Relaxed crystal structures

Hf2Ti2SbAs (I4mm), relaxed in r2SCAN:
{"group": "I4mm", "cell": {"a": 3.842, "c": 15.183}, "sites": [["Ti", "4b", 0, 0.5, 0], ["As", "2a", 0, 0, 0.1249], ["Hf", "2a", 0, 0, 0.3071], ["Hf", "2a", 0, 0, 0.6698], ["Sb", "2a", 0, 0, 0.8642]]}

Zr2Ti2SbAs (I4mm), relaxed in r2SCAN:
{"group": "I4mm", "cell": {"a": 3.874, "c": 15.302}, "sites": [["Ti", "4b", 0, 0.5, 0], ["As", "2a", 0, 0, 0.124], ["Zr", "2a", 0, 0, 0.3087], ["Zr", "2a", 0, 0, 0.6694], ["Sb", "2a", 0, 0, 0.8653]]}

Hf4Ti2SbAs2 (I-4m2), relaxed in r2SCAN:
{"group": "I-4m2", "cell": {"a": 3.858, "c": 45.441}, "sites": [["Ti", "4f", 0, 0.5, 0], ["Ti", "4f", 0, 0.5, 0.1685], ["Hf", "4f", 0, 0.5, 0.8314], ["Sb", "4e", 0, 0, 0.0452], ["Hf", "4e", 0, 0, 0.1102], ["Hf", "4e", 0, 0, 0.2268], ["As", "4e", 0, 0, 0.2876], ["As", "4e", 0, 0, 0.3752], ["Hf", "4e", 0, 0, 0.4358]]}

Hf2Ti2SbAs (P4mm), relaxed in r2SCAN:
{"group": "P4mm", "cell": {"a": 3.817, "c": 7.677}, "sites": [["Ti", "2c", 0.5, 0, 0], ["As", "1a", 0, 0, 0.2435], ["Hf", "1b", 0.5, 0.5, 0.3447], ["Hf", "1a", 0, 0, 0.6054], ["Sb", "1b", 0.5, 0.5, 0.7325]]}

Hf7Ti5Sb4As2 (P-4m2), relaxed in r2SCAN:
{"group": "P-4m2", "cell": {"a": 3.872, "c": 23.316}, "sites": [["Ti", "1a", 0, 0, 0], ["Hf", "1b", 0.5, 0.5, 0], ["Ti", "2e", 0, 0, 0.33], ["Ti", "2f", 0.5, 0.5, 0.33], ["As", "2g", 0, 0.5, 0.0846], ["Hf", "2g", 0, 0.5, 0.2032], ["Sb", "2g", 0, 0.5, 0.417], ["Hf", "2g", 0, 0.5, 0.5433], ["Sb", "2g", 0, 0.5, 0.7569], ["Hf", "2g", 0, 0.5, 0.8835]]}

Hf7Ti5Sb4As2 (Immm), relaxed in r2SCAN:
{"group": "Immm", "cell": {"a": 3.882, "b": 3.922, "c": 45.985}, "sites": [["Ti", "2a", 0, 0, 0], ["Hf", "2c", 0.5, 0.5, 0], ["Ti", "4i", 0, 0, 0.1649], ["Ti", "4i", 0, 0, 0.3351], ["As", "4j", 0.5, 0, 0.043], ["Hf", "4j", 0.5, 0, 0.1027], ["Hf", "4j", 0.5, 0, 0.227], ["Sb", "4j", 0.5, 0, 0.2908], ["Sb", "4j", 0.5, 0, 0.3795], ["Hf", "4j", 0.5, 0, 0.4433]]}

Hf7Ti5Sb4As2 (Amm2), relaxed in r2SCAN:
{"group": "Amm2", "cell": {"a": 7.611, "b": 12.614, "c": 7.294}, "sites": [["Hf", "2a", 0, 0, 0.25], ["Ti", "4d", 0, 0.1178, 0.8877], ["Sb", "4d", 0, 0.3293, 0.0121], ["Ti", "2b", 0.5, 0, 0.2489], ["Ti", "4e", 0.5, 0.1229, 0.8848], ["Sb", "4e", 0.5, 0.334, 0.008], ["As", "4c", 0.2567, 0, 0.0012], ["Hf", "4c", 0.2513, 0, 0.6167], ["Hf", "8f", 0.2542, 0.3053, 0.703]]}

Hf3Ti3Sb2As (P-62m), relaxed in r2SCAN:
{"group": "P-62m", "cell": {"a": 7.233, "c": 3.805}, "sites": [["Ti", "3f", 0.2398, 0, 0], ["Hf", "3g", 0.6102, 0, 0.5], ["Sb", "2c", "1/3", "2/3", 0], ["As", "1b", 0, 0, 0.5]]}
